Relaxed structures: bilayer As2SO6

The layers stand free in vacuum.

One layer alone (4 As, 12 O and 2 S atoms), relaxed in r2SCAN+rVV10:
18
Lattice="4.7012 0 0 0 11.3178 0 0 0 22.68" pbc="T T F"
O 2.9 4.571 12.065
O 1.801 6.747 12.065
As 3.378 2.226 12.817
S 2.351 5.659 12.833
As 1.323 9.092 12.817
O 0.337 2.771 13.076
O 4.364 8.547 13.076
O 3.616 0.501 13.609
O 1.086 10.817 13.609
O 1.265 5.159 13.795
O 3.436 6.159 13.795
O 2.688 2.889 14.329
O 2.013 8.428 14.329
S 0 0 14.571
As 1.027 3.434 14.587
As 3.674 7.884 14.587
O 0.551 1.088 15.339
O 4.151 10.23 15.339
